Relaxed structures from a DFT study of the fcc Cu(111) / CsCl-type RuAl(110) junction

They can include metastable forms and reference structures, such as a clean host or a free molecule. Learned potentials proposed many of the starting structures, and made any amorphous part.

The stack (Al40Cu88Ru40), relaxed in r2SCAN under constraints:
168
Lattice="5.1117 0 0 -1.4932 19.5959 0 0 0 32" pbc="T T F"
Cu 0.044 1.348 6.5
Cu 2.6 1.348 6.5
Cu 1.298 3.525 6.5
Cu 3.854 3.525 6.5
Cu -0.004 5.702 6.5
Cu 2.552 5.702 6.5
Cu 1.25 7.88 6.5
Cu 3.806 7.88 6.5
Cu -0.051 10.057 6.5
Cu 2.504 10.057 6.5
Cu 1.203 12.234 6.5
Cu 3.758 12.234 6.5
Cu -0.099 14.412 6.5
Cu 2.457 14.412 6.5
Cu 1.155 16.589 6.5
Cu 3.711 16.589 6.5
Cu -0.147 18.766 6.5
Cu 2.409 18.766 6.5
Cu 1.318 0.643 8.561
Cu 3.874 0.643 8.561
Cu 0.016 2.82 8.561
Cu 2.572 2.82 8.561
Cu 1.27 4.997 8.561
Cu 3.826 4.997 8.561
Cu -0.032 7.175 8.561
Cu 2.524 7.175 8.561
Cu 1.222 9.352 8.561
Cu 3.778 9.352 8.561
Cu -0.079 11.529 8.561
Cu 2.476 11.529 8.561
Cu 1.175 13.707 8.561
Cu 3.73 13.707 8.561
Cu -0.127 15.884 8.561
Cu 2.429 15.884 8.561
Cu 1.127 18.061 8.561
Cu 3.683 18.061 8.561
Cu 1.304 2.118 10.58
Cu 3.862 2.121 10.571
Cu -0.033 4.301 10.581
Cu 2.524 4.304 10.584
Cu 1.211 6.475 10.615
Cu 3.771 6.478 10.614
Cu -0.067 8.644 10.635
Cu 2.485 8.646 10.637
Cu 1.207 10.819 10.624
Cu 3.766 10.829 10.626
Cu -0.106 13.026 10.612
Cu 2.442 13.019 10.621
Cu 1.134 15.197 10.636
Cu 3.685 15.2 10.647
Cu -0.151 17.37 10.635
Cu 2.408 17.362 10.63
Cu -1.431 19.533 10.603
Cu 1.125 19.539 10.597
Cu 0.035 1.458 12.62
Cu 2.605 1.462 12.603
Cu 1.196 3.587 12.617
Cu 3.745 3.587 12.603
Cu -0.138 5.706 12.668
Cu 2.44 5.723 12.669
Cu 1.195 7.872 12.73
Cu 3.763 7.888 12.714
Cu -0.027 10.073 12.714
Cu 2.535 10.105 12.718
Cu 1.147 12.27 12.657
Cu 3.724 12.325 12.657
Cu -0.19 14.521 12.718
Cu 2.359 14.49 12.722
Cu 1.132 16.714 12.712
Cu 3.702 16.738 12.735
Cu -0.093 18.923 12.679
Cu 2.441 18.895 12.669
Cu 3.924 1.06 14.674
Cu 1.405 1.411 14.694
Cu -0.198 3.481 14.703
Cu 2.385 3.852 14.695
Cu 1.027 6.101 14.727
Cu 2.47 8.604 14.719
Cu 4.009 11.031 14.705
Cu 0.925 13.562 14.704
Cu 2.451 15.981 14.719
Cu -1.243 18.472 14.735
Cu 3.589 6.202 14.789
Cu -0.08 8.576 14.817
Cu 1.457 10.99 14.789
Cu 3.48 13.602 14.791
Cu -0.11 16.001 14.815
Cu 1.303 18.33 14.776
Ru 3.235 2.475 16.721
Ru -0.069 12.278 16.731
Ru -0.147 4.953 16.77
Ru 1.598 7.405 16.799
Ru 3.302 9.819 16.793
Al 2.487 12.275 16.837
Ru 1.679 14.731 16.798
Ru 3.383 17.139 16.808
Ru 0.026 19.592 16.78
Al 0.683 2.48 16.899
Al 2.412 4.97 16.919
Al 4.154 7.399 16.937
Al 0.741 9.83 16.918
Al -0.871 14.719 16.925
Al 0.828 17.145 16.945
Al 2.578 19.578 16.919
Ru 4.931 1.25 18.95
Al 2.378 1.258 18.913
Al 4.099 3.695 18.909
Al 0.726 6.153 18.936
Al 4.191 11.061 18.922
Al 0.787 13.488 18.925
Al -0.854 18.396 18.94
Ru 1.546 3.704 18.951
Ru 3.283 6.153 18.974
Ru -0.099 8.608 18.979
Al 2.455 8.606 18.954
Ru 1.634 11.059 18.95
Ru 3.343 13.491 18.953
Ru -0.032 15.941 18.985
Al 2.525 15.942 18.96
Ru 1.701 18.396 18.978
Ru 1.51 0.031 21.05
Ru 3.239 2.478 21.044
Ru -0.145 4.923 21.048
Al 4.067 0.031 21.069
Al 0.682 2.477 21.063
Al 2.411 4.924 21.069
Ru 1.588 7.376 21.056
Al 4.144 7.377 21.076
Al 0.768 9.833 21.069
Ru 3.323 9.831 21.054
Ru -0.066 12.274 21.051
Al 2.49 12.274 21.067
Al -0.899 14.716 21.071
Ru 1.658 14.718 21.056
Al 0.839 17.173 21.078
Ru 3.395 17.174 21.059
Al 2.373 1.252 23.162
Ru 4.929 1.252 23.162
Ru 1.548 3.702 23.162
Al 4.103 3.702 23.162
Al 0.722 6.151 23.162
Ru 3.278 6.151 23.162
Ru -0.104 8.601 23.162
Al 2.452 8.601 23.162
Ru 1.627 11.05 23.162
Al 4.182 11.05 23.162
Al 0.801 13.5 23.162
Ru 3.357 13.5 23.162
Ru -0.025 15.949 23.162
Al 2.531 15.949 23.162
Al -0.85 18.399 23.162
Ru 1.706 18.399 23.162
Ru 1.508 0.028 25.274
Al 4.064 0.028 25.274
Al 0.682 2.477 25.274
Ru 3.238 2.477 25.274
Ru -0.143 4.927 25.274
Al 2.413 4.927 25.274
Ru 1.587 7.376 25.274
Al 4.143 7.376 25.274
Al 0.761 9.826 25.274
Ru 3.317 9.826 25.274
Ru -0.064 12.275 25.274
Al 2.492 12.275 25.274
Al -0.89 14.725 25.274
Ru 1.666 14.725 25.274
Al 0.84 17.174 25.274
Ru 3.396 17.174 25.274

The stack (Al40Cu90Ru40), relaxed in r2SCAN under constraints:
170
Lattice="5.1117 0 0 -1.4932 19.5959 0 0 0 32" pbc="T T F"
Cu 0.044 1.348 6.5
Cu 2.6 1.348 6.5
Cu 1.298 3.525 6.5
Cu 3.854 3.525 6.5
Cu -0.004 5.702 6.5
Cu 2.552 5.702 6.5
Cu 1.25 7.88 6.5
Cu 3.806 7.88 6.5
Cu -0.051 10.057 6.5
Cu 2.504 10.057 6.5
Cu 1.203 12.234 6.5
Cu 3.758 12.234 6.5
Cu -0.099 14.412 6.5
Cu 2.457 14.412 6.5
Cu 1.155 16.589 6.5
Cu 3.711 16.589 6.5
Cu -0.147 18.766 6.5
Cu 2.409 18.766 6.5
Cu 1.318 0.643 8.561
Cu 3.874 0.643 8.561
Cu 0.016 2.82 8.561
Cu 2.572 2.82 8.561
Cu 1.27 4.997 8.561
Cu 3.826 4.997 8.561
Cu -0.032 7.175 8.561
Cu 2.524 7.175 8.561
Cu 1.222 9.352 8.561
Cu 3.778 9.352 8.561
Cu -0.079 11.529 8.561
Cu 2.476 11.529 8.561
Cu 1.175 13.707 8.561
Cu 3.73 13.707 8.561
Cu -0.127 15.884 8.561
Cu 2.429 15.884 8.561
Cu 1.127 18.061 8.561
Cu 3.683 18.061 8.561
Cu 1.293 2.105 10.613
Cu 3.852 2.11 10.607
Cu -0.03 4.292 10.586
Cu 2.527 4.286 10.594
Cu 1.219 6.467 10.593
Cu 3.778 6.462 10.584
Cu -0.063 8.639 10.57
Cu 2.485 8.65 10.596
Cu 1.212 10.834 10.582
Cu 3.758 10.838 10.603
Cu -0.091 13.024 10.623
Cu 2.468 13.023 10.614
Cu 1.15 15.197 10.647
Cu -1.451 19.525 10.642
Cu 1.104 19.531 10.638
Cu 3.703 15.196 10.652
Cu -0.159 17.363 10.664
Cu 2.401 17.357 10.658
Cu 1.198 3.62 12.634
Cu 3.784 3.613 12.632
Cu -0.087 5.766 12.64
Cu 2.461 5.769 12.633
Cu 1.203 7.926 12.641
Cu 3.767 7.92 12.604
Cu -0.039 10.075 12.576
Cu 1.22 12.271 12.633
Cu 0.015 1.437 12.69
Cu 2.587 1.446 12.676
Cu 2.499 10.1 12.651
Cu 3.761 12.292 12.675
Cu -0.143 14.489 12.734
Cu 2.41 14.466 12.721
Cu 2.387 18.845 12.739
Cu -0.152 18.864 12.749
Cu 1.099 16.671 12.768
Cu 3.663 16.665 12.779
Cu 2.421 3.075 14.636
Cu 3.893 9.347 14.637
Cu 0.014 11.413 14.599
Cu 3.665 5.157 14.675
Cu -0.085 7.24 14.694
Cu 2.529 7.277 14.69
Cu 1.304 9.324 14.746
Cu 1.067 13.577 14.734
Cu 3.896 0.823 14.789
Cu 1.362 0.893 14.75
Cu -0.139 3.04 14.77
Cu 1.138 5.183 14.762
Cu 2.574 11.441 14.771
Cu 3.629 13.645 14.804
Cu 2.328 15.849 14.798
Cu -1.372 18.21 14.804
Cu -0.228 15.88 14.907
Cu 1.173 18.172 14.898
Ru 2.985 2.23 16.88
Ru 4.746 4.735 16.894
Ru 1.238 7.194 16.879
Ru 2.851 9.667 16.886
Ru -0.478 12.186 16.872
Ru 1.349 14.634 16.933
Ru 3.063 17.006 16.926
Ru -0.33 19.379 16.941
Al 0.428 2.243 17.043
Al 2.19 4.715 17.001
Al 3.794 7.201 16.988
Al 0.295 9.687 17.001
Al 2.08 12.172 17.057
Al 3.9 14.615 17.082
Al 0.508 17.005 17.083
Al 2.229 19.394 17.07
Al 3.809 3.514 19.027
Al 0.407 5.981 19.047
Ru -0.471 8.435 19.049
Al 2.085 8.424 19.041
Al 3.799 10.893 19.017
Al 0.439 13.337 19.048
Al 2.066 1.074 19.051
Ru 4.623 1.065 19.099
Ru 1.255 3.519 19.068
Ru 2.963 5.969 19.051
Ru 1.242 10.888 19.066
Ru 2.994 13.345 19.103
Ru -0.358 15.783 19.126
Al 2.199 15.792 19.096
Al -1.187 18.215 19.096
Ru 1.372 18.225 19.124
Al 0.362 2.311 21.188
Ru 2.918 2.308 21.167
Al 2.088 4.759 21.18
Ru 4.643 4.752 21.161
Ru 1.249 7.204 21.162
Al 3.805 7.204 21.175
Al 0.41 9.649 21.178
Ru 2.967 9.656 21.157
Ru -0.419 12.1 21.164
Al 2.137 12.097 21.187
Ru 1.32 14.547 21.183
Al 3.877 14.551 21.205
Al 0.505 17.003 21.213
Ru 3.061 17.003 21.194
Ru -0.311 19.458 21.183
Al 2.245 19.455 21.204
Al 2.036 1.081 23.281
Ru 4.592 1.081 23.281
Ru 1.211 3.53 23.281
Al 3.767 3.53 23.281
Al 0.385 5.98 23.281
Ru 2.941 5.98 23.281
Ru -0.441 8.429 23.281
Al 2.115 8.429 23.281
Ru 1.29 10.879 23.281
Al 3.846 10.879 23.281
Al 0.464 13.328 23.281
Ru 3.02 13.328 23.281
Ru -0.362 15.778 23.281
Al 2.194 15.778 23.281
Al -1.187 18.227 23.281
Ru 1.369 18.227 23.281
Al 0.346 2.305 25.392
Ru 2.901 2.305 25.392
Al 2.076 4.755 25.392
Ru 4.632 4.755 25.392
Ru 1.25 7.204 25.392
Al 3.806 7.204 25.392
Al 0.425 9.654 25.392
Ru 2.98 9.654 25.392
Ru -0.401 12.103 25.392
Al 2.155 12.103 25.392
Ru 1.329 14.553 25.392
Al 3.885 14.553 25.392
Al 0.504 17.002 25.392
Ru 3.059 17.002 25.392
Ru -0.322 19.452 25.392
Al 2.234 19.452 25.392

The stack (Al40Cu88Ru40), relaxed in r2SCAN under constraints:
168
Lattice="5.1117 0 0 -1.4932 19.5959 0 0 0 32" pbc="T T F"
Cu 0.044 1.348 6.5
Cu 2.6 1.348 6.5
Cu 1.298 3.525 6.5
Cu 3.854 3.525 6.5
Cu -0.004 5.702 6.5
Cu 2.552 5.702 6.5
Cu 1.25 7.88 6.5
Cu 3.806 7.88 6.5
Cu -0.051 10.057 6.5
Cu 2.504 10.057 6.5
Cu 1.203 12.234 6.5
Cu 3.758 12.234 6.5
Cu -0.099 14.412 6.5
Cu 2.457 14.412 6.5
Cu 1.155 16.589 6.5
Cu 3.711 16.589 6.5
Cu -0.147 18.766 6.5
Cu 2.409 18.766 6.5
Cu 1.318 0.643 8.561
Cu 3.874 0.643 8.561
Cu 0.016 2.82 8.561
Cu 2.572 2.82 8.561
Cu 1.27 4.997 8.561
Cu 3.826 4.997 8.561
Cu -0.032 7.175 8.561
Cu 2.524 7.175 8.561
Cu 1.222 9.352 8.561
Cu 3.778 9.352 8.561
Cu -0.079 11.529 8.561
Cu 2.476 11.529 8.561
Cu 1.175 13.707 8.561
Cu 3.73 13.707 8.561
Cu -0.127 15.884 8.561
Cu 2.429 15.884 8.561
Cu 1.127 18.061 8.561
Cu 3.683 18.061 8.561
Cu 1.314 2.118 10.606
Cu 3.869 2.126 10.6
Cu -0.003 4.303 10.572
Cu 2.55 4.299 10.581
Cu 1.212 6.48 10.577
Cu 3.769 6.482 10.582
Cu -0.093 8.655 10.609
Cu 2.461 8.65 10.61
Cu 1.185 10.819 10.631
Cu 3.738 10.822 10.633
Cu -0.09 13.003 10.624
Cu 2.461 12.994 10.622
Cu 1.147 15.201 10.611
Cu 3.694 15.195 10.62
Cu -0.175 17.378 10.648
Cu 2.385 17.374 10.635
Cu -1.451 19.541 10.629
Cu 1.102 19.552 10.636
Cu 1.268 3.649 12.621
Cu 3.841 3.66 12.606
Cu -0.128 5.784 12.605
Cu 2.429 5.783 12.613
Cu 0.074 1.476 12.667
Cu 2.655 1.512 12.685
Cu 1.11 7.895 12.655
Cu 3.69 7.905 12.663
Cu 2.452 10.047 12.722
Cu -0.094 10.062 12.709
Cu 1.231 12.237 12.711
Cu 3.793 12.27 12.713
Cu 2.395 14.434 12.654
Cu -0.14 14.488 12.653
Cu 1.057 16.685 12.716
Cu 3.607 16.653 12.72
Cu -0.154 18.91 12.734
Cu 2.387 18.882 12.708
Cu 1.516 1.016 14.736
Cu 0.028 3.171 14.663
Cu 2.622 3.491 14.683
Cu 1.029 5.573 14.701
Cu 3.602 5.944 14.705
Cu 2.287 8.238 14.714
Cu 3.733 10.754 14.712
Cu 0.169 13.186 14.7
Cu 2.18 15.715 14.702
Cu 3.722 18.125 14.715
Cu 4.063 0.854 14.77
Cu -0.267 8.323 14.789
Cu 1.184 10.713 14.81
Cu 2.729 13.145 14.78
Cu -0.374 15.748 14.789
Cu 1.162 18.147 14.808
Ru 4.537 4.595 16.721
Ru 1.227 14.4 16.727
Ru 2.828 2.115 16.781
Ru 1.16 7.071 16.756
Ru 2.902 9.523 16.786
Ru -0.505 11.941 16.783
Al 3.783 14.396 16.832
Ru 2.983 16.853 16.795
Ru -0.427 19.259 16.807
Al 0.268 2.105 16.912
Al 1.988 4.606 16.89
Al 3.72 7.089 16.912
Al 0.347 9.517 16.926
Al 2.046 11.951 16.906
Al 0.433 16.84 16.917
Al 2.129 19.263 16.943
Al 1.943 0.92 18.936
Ru 1.124 3.371 18.942
Al 3.682 3.379 18.91
Al 0.292 5.817 18.9
Ru 2.85 5.825 18.944
Al 2.029 8.274 18.925
Al 3.758 10.726 18.943
Al 0.378 13.181 18.915
Ru 2.934 13.179 18.942
Ru -0.468 15.611 18.946
Al 2.087 15.609 18.919
Ru 4.499 0.921 18.972
Ru -0.525 8.273 18.964
Ru 1.203 10.729 18.968
Al -1.286 18.063 18.956
Ru 1.269 18.061 18.98
Ru 2.814 2.15 21.043
Ru 4.543 4.598 21.036
Ru 1.16 7.043 21.038
Ru 2.891 9.495 21.046
Ru -0.486 11.949 21.044
Ru 1.237 14.392 21.043
Ru 2.961 16.836 21.049
Al 0.259 2.151 21.061
Al 1.987 4.596 21.055
Al 3.715 7.044 21.06
Al 0.336 9.496 21.066
Al 2.071 11.951 21.06
Al 3.793 14.392 21.058
Al 0.404 16.834 21.063
Ru -0.413 19.293 21.052
Al 2.143 19.292 21.07
Al 1.946 0.922 23.153
Ru 4.502 0.922 23.153
Ru 1.12 3.371 23.153
Al 3.676 3.371 23.153
Al 0.295 5.821 23.153
Ru 2.851 5.821 23.153
Ru -0.531 8.27 23.153
Al 2.025 8.27 23.153
Ru 1.199 10.719 23.153
Al 3.755 10.719 23.153
Al 0.374 13.169 23.153
Ru 2.93 13.169 23.153
Ru -0.452 15.618 23.153
Al 2.104 15.618 23.153
Al -1.278 18.068 23.153
Ru 1.278 18.068 23.153
Al 0.255 2.146 25.264
Ru 2.811 2.146 25.264
Al 1.985 4.596 25.264
Ru 4.541 4.596 25.264
Ru 1.16 7.045 25.264
Al 3.716 7.045 25.264
Al 0.334 9.495 25.264
Ru 2.89 9.495 25.264
Ru -0.491 11.944 25.264
Al 2.064 11.944 25.264
Ru 1.239 14.394 25.264
Al 3.795 14.394 25.264
Al 0.413 16.843 25.264
Ru 2.969 16.843 25.264
Ru -0.412 19.293 25.264
Al 2.143 19.293 25.264

The stack (Al40Cu89Ru40), relaxed in r2SCAN under constraints:
169
Lattice="5.1117 0 0 -1.4932 19.5959 0 0 0 32" pbc="T T F"
Cu 0.044 1.348 6.5
Cu 2.6 1.348 6.5
Cu 1.298 3.525 6.5
Cu 3.854 3.525 6.5
Cu -0.004 5.702 6.5
Cu 2.552 5.702 6.5
Cu 1.25 7.88 6.5
Cu 3.806 7.88 6.5
Cu -0.051 10.057 6.5
Cu 2.504 10.057 6.5
Cu 1.203 12.234 6.5
Cu 3.758 12.234 6.5
Cu -0.099 14.412 6.5
Cu 2.457 14.412 6.5
Cu 1.155 16.589 6.5
Cu 3.711 16.589 6.5
Cu -0.147 18.766 6.5
Cu 2.409 18.766 6.5
Cu 1.318 0.643 8.561
Cu 3.874 0.643 8.561
Cu 0.016 2.82 8.561
Cu 2.572 2.82 8.561
Cu 1.27 4.997 8.561
Cu 3.826 4.997 8.561
Cu -0.032 7.175 8.561
Cu 2.524 7.175 8.561
Cu 1.222 9.352 8.561
Cu 3.778 9.352 8.561
Cu -0.079 11.529 8.561
Cu 2.476 11.529 8.561
Cu 1.175 13.707 8.561
Cu 3.73 13.707 8.561
Cu -0.127 15.884 8.561
Cu 2.429 15.884 8.561
Cu 1.127 18.061 8.561
Cu 3.683 18.061 8.561
Cu 1.289 2.117 10.623
Cu 3.843 2.124 10.624
Cu -0.025 4.305 10.615
Cu 2.529 4.299 10.617
Cu 1.222 6.471 10.616
Cu 3.779 6.473 10.621
Cu -0.064 8.641 10.597
Cu 2.491 8.636 10.6
Cu 1.215 10.817 10.568
Cu 3.77 10.827 10.601
Cu -0.096 13.002 10.608
Cu 2.475 13.001 10.599
Cu 1.126 15.185 10.609
Cu 3.679 15.186 10.622
Cu -0.193 17.363 10.638
Cu 2.373 17.355 10.629
Cu -1.472 19.531 10.631
Cu 1.08 19.538 10.638
Cu -0.016 10.13 12.613
Cu 2.517 10.109 12.62
Cu 1.208 12.246 12.591
Cu 0.018 1.411 12.681
Cu 2.582 1.431 12.698
Cu 1.217 3.622 12.674
Cu 3.788 3.634 12.673
Cu -0.092 5.807 12.694
Cu 2.459 5.804 12.692
Cu 1.202 7.957 12.671
Cu 3.77 7.978 12.679
Cu 3.796 12.264 12.72
Cu -0.198 14.447 12.673
Cu 2.332 14.43 12.652
Cu 1.026 16.631 12.691
Cu 3.587 16.608 12.727
Cu -0.209 18.824 12.733
Cu 2.347 18.802 12.697
Cu 2.409 11.532 14.647
Cu 3.93 0.643 14.748
Cu -0.104 2.893 14.727
Cu 2.472 2.99 14.705
Cu 3.658 5.187 14.749
Cu 1.259 9.495 14.702
Cu 3.932 9.663 14.659
Cu 0.63 13.272 14.685
Cu 3.325 13.655 14.744
Cu 2.134 15.755 14.727
Cu 1.388 0.73 14.773
Cu 1.098 5.145 14.777
Cu -0.105 7.39 14.769
Cu 2.501 7.39 14.751
Cu -0.357 15.711 14.815
Cu 1.098 18.017 14.808
Cu 3.662 18.018 14.779
Ru -0.407 11.61 16.608
Ru 2.894 9.122 16.825
Ru 1.499 14.119 16.819
Ru 2.962 1.779 16.863
Ru 4.722 4.254 16.874
Ru 1.261 6.69 16.874
Ru 3.188 16.531 16.867
Ru -0.255 18.94 16.899
Al 0.404 1.782 16.975
Al 2.167 4.252 16.972
Al 3.813 6.691 16.974
Al 0.334 9.139 16.961
Al 2.15 11.618 17.012
Al -1.046 14.095 17.001
Al 0.636 16.528 16.987
Al 2.304 18.939 16.983
Al 3.87 10.398 18.923
Al 0.516 12.817 18.926
Al 2.1 0.586 19.019
Ru 4.655 0.58 19.041
Ru 1.27 3.026 19.029
Al 3.826 3.022 19.001
Al 0.433 5.477 19.022
Ru 2.989 5.468 19.034
Ru -0.428 7.928 19.019
Al 2.131 7.919 19.011
Ru 1.302 10.372 18.999
Ru 3.083 12.837 18.998
Ru -0.262 15.285 19.038
Al 2.291 15.292 19.009
Al -1.116 17.725 19.034
Ru 1.441 17.738 19.047
Al 0.402 1.807 21.138
Ru 2.958 1.807 21.123
Al 2.122 4.255 21.137
Ru 4.679 4.252 21.122
Ru 1.29 6.705 21.121
Al 3.845 6.709 21.136
Al 0.462 9.154 21.128
Ru 3.021 9.166 21.098
Ru -0.354 11.603 21.085
Al 2.202 11.603 21.114
Ru 1.386 14.041 21.1
Al 3.943 14.048 21.128
Al 0.572 16.5 21.144
Ru 3.125 16.498 21.125
Ru -0.262 18.953 21.129
Al 2.296 18.952 21.144
Al 2.086 0.579 23.224
Ru 4.642 0.579 23.224
Ru 1.26 3.029 23.224
Al 3.816 3.029 23.224
Al 0.434 5.478 23.224
Ru 2.99 5.478 23.224
Ru -0.391 7.928 23.224
Al 2.165 7.928 23.224
Ru 1.339 10.377 23.224
Al 3.895 10.377 23.224
Al 0.513 12.827 23.224
Ru 3.069 12.827 23.224
Ru -0.312 15.276 23.224
Al 2.244 15.276 23.224
Al -1.138 17.726 23.224
Ru 1.418 17.726 23.224
Al 0.395 1.804 25.336
Ru 2.951 1.804 25.336
Al 2.125 4.254 25.336
Ru 4.681 4.254 25.336
Ru 1.3 6.703 25.336
Al 3.855 6.703 25.336
Al 0.474 9.152 25.336
Ru 3.03 9.152 25.336
Ru -0.352 11.602 25.336
Al 2.204 11.602 25.336
Ru 1.379 14.051 25.336
Al 3.934 14.051 25.336
Al 0.553 16.501 25.336
Ru 3.109 16.501 25.336
Ru -0.273 18.95 25.336
Al 2.283 18.95 25.336

The stack (Al40Cu87Ru40), relaxed in r2SCAN under constraints:
167
Lattice="5.1117 0 0 -1.4932 19.5959 0 0 0 32" pbc="T T F"
Cu 0.044 1.348 6.5
Cu 2.6 1.348 6.5
Cu 1.298 3.525 6.5
Cu 3.854 3.525 6.5
Cu -0.004 5.702 6.5
Cu 2.552 5.702 6.5
Cu 1.25 7.88 6.5
Cu 3.806 7.88 6.5
Cu -0.051 10.057 6.5
Cu 2.504 10.057 6.5
Cu 1.203 12.234 6.5
Cu 3.758 12.234 6.5
Cu -0.099 14.412 6.5
Cu 2.457 14.412 6.5
Cu 1.155 16.589 6.5
Cu 3.711 16.589 6.5
Cu -0.147 18.766 6.5
Cu 2.409 18.766 6.5
Cu 1.318 0.643 8.561
Cu 3.874 0.643 8.561
Cu 0.016 2.82 8.561
Cu 2.572 2.82 8.561
Cu 1.27 4.997 8.561
Cu 3.826 4.997 8.561
Cu -0.032 7.175 8.561
Cu 2.524 7.175 8.561
Cu 1.222 9.352 8.561
Cu 3.778 9.352 8.561
Cu -0.079 11.529 8.561
Cu 2.476 11.529 8.561
Cu 1.175 13.707 8.561
Cu 3.73 13.707 8.561
Cu -0.127 15.884 8.561
Cu 2.429 15.884 8.561
Cu 1.127 18.061 8.561
Cu 3.683 18.061 8.561
Cu 1.272 2.106 10.622
Cu 3.832 2.106 10.623
Cu -0.004 4.277 10.613
Cu 2.554 4.287 10.62
Cu 1.242 6.476 10.615
Cu 3.805 6.485 10.608
Cu -0.077 8.665 10.628
Cu 2.473 8.665 10.64
Cu 1.192 10.833 10.626
Cu 3.742 10.844 10.637
Cu -0.09 13.012 10.6
Cu 2.468 13.016 10.611
Cu 1.161 15.193 10.578
Cu 3.718 15.197 10.611
Cu 2.399 17.349 10.608
Cu -0.177 17.359 10.61
Cu 1.072 19.534 10.591
Cu 3.618 19.535 10.589
Cu -0.033 5.698 12.642
Cu -0.077 14.542 12.61
Cu 2.448 14.566 12.639
Cu 1.044 16.688 12.633
Cu -0.265 18.828 12.621
Cu 2.268 18.786 12.631
Cu -0.038 1.332 12.702
Cu 2.54 1.353 12.684
Cu 1.312 3.538 12.706
Cu 3.865 3.52 12.703
Cu 2.542 5.755 12.652
Cu 1.131 7.918 12.702
Cu 3.699 7.959 12.696
Cu -0.104 10.165 12.704
Cu 2.464 10.171 12.722
Cu 1.226 12.354 12.661
Cu 3.795 12.402 12.691
Cu 3.652 16.688 12.793
Cu 1.223 1.963 14.694
Cu 2.714 4.402 14.686
Cu -0.398 6.923 14.686
Cu 1.186 9.353 14.698
Cu 2.635 11.781 14.708
Cu 1.251 13.991 14.669
Cu 3.833 14.343 14.677
Cu 2.123 16.394 14.724
Cu 3.432 18.892 14.697
Cu 0.88 19.138 14.748
Cu 3.783 1.953 14.789
Cu 0.165 4.35 14.77
Cu 2.16 6.963 14.776
Cu 3.739 9.368 14.795
Cu 0.07 11.707 14.763
Ru 0.31 0.715 16.733
Ru 3.754 5.616 16.71
Ru 0.478 15.41 16.672
Ru 2.18 17.878 16.748
Ru 2.023 3.165 16.768
Al 1.197 5.621 16.814
Ru 0.394 8.08 16.769
Ru 2.095 10.485 16.79
Ru 3.824 12.932 16.753
Al -0.364 17.857 16.789
Al 2.868 0.743 16.894
Al 4.579 3.16 16.892
Al 2.957 8.062 16.894
Al -0.461 10.494 16.918
Al 1.264 12.909 16.901
Al 3.03 15.405 16.871
Al 1.162 1.931 18.907
Ru 3.72 1.944 18.941
Ru 0.347 4.395 18.92
Al 2.904 4.399 18.895
Al -0.5 6.829 18.894
Ru 2.055 6.831 18.923
Al 1.233 9.282 18.932
Al 2.96 11.74 18.918
Al -0.415 14.201 18.873
Ru 2.136 14.19 18.914
Al 1.314 16.627 18.881
Ru -1.235 16.65 18.901
Ru 0.493 19.074 18.915
Al 3.055 19.094 18.898
Ru 3.788 9.284 18.956
Ru 0.403 11.737 18.953
Ru 0.294 0.713 21.018
Al 2.848 0.708 21.03
Ru 2.029 3.164 21.016
Al 4.586 3.168 21.033
Al 1.199 5.611 21.033
Ru 3.755 5.612 21.017
Ru 0.365 8.056 21.024
Al 2.919 8.055 21.037
Al -0.458 10.514 21.048
Ru 2.098 10.513 21.027
Al 1.277 12.97 21.036
Ru 3.831 12.972 21.014
Ru 0.448 15.415 21.009
Al 3.006 15.417 21.019
Al -0.375 17.86 21.027
Ru 2.181 17.858 21.011
Al 1.156 1.939 23.126
Ru 3.712 1.939 23.126
Ru 0.331 4.388 23.126
Al 2.887 4.388 23.126
Al -0.495 6.838 23.126
Ru 2.061 6.838 23.126
Al 1.235 9.287 23.126
Ru 3.791 9.287 23.126
Ru 0.41 11.737 23.126
Al 2.966 11.737 23.126
Al -0.416 14.186 23.126
Ru 2.14 14.186 23.126
Ru -1.242 16.636 23.126
Al 1.314 16.636 23.126
Ru 0.489 19.085 23.126
Al 3.045 19.085 23.126
Ru 0.291 0.714 25.237
Al 2.847 0.714 25.237
Ru 2.021 3.164 25.237
Al 4.577 3.164 25.237
Al 1.196 5.613 25.237
Ru 3.752 5.613 25.237
Ru 0.37 8.063 25.237
Al 2.926 8.063 25.237
Al -0.455 10.512 25.237
Ru 2.1 10.512 25.237
Al 1.275 12.962 25.237
Ru 3.831 12.962 25.237
Ru 0.449 15.411 25.237
Al 3.005 15.411 25.237
Al -0.376 17.861 25.237
Ru 2.179 17.861 25.237
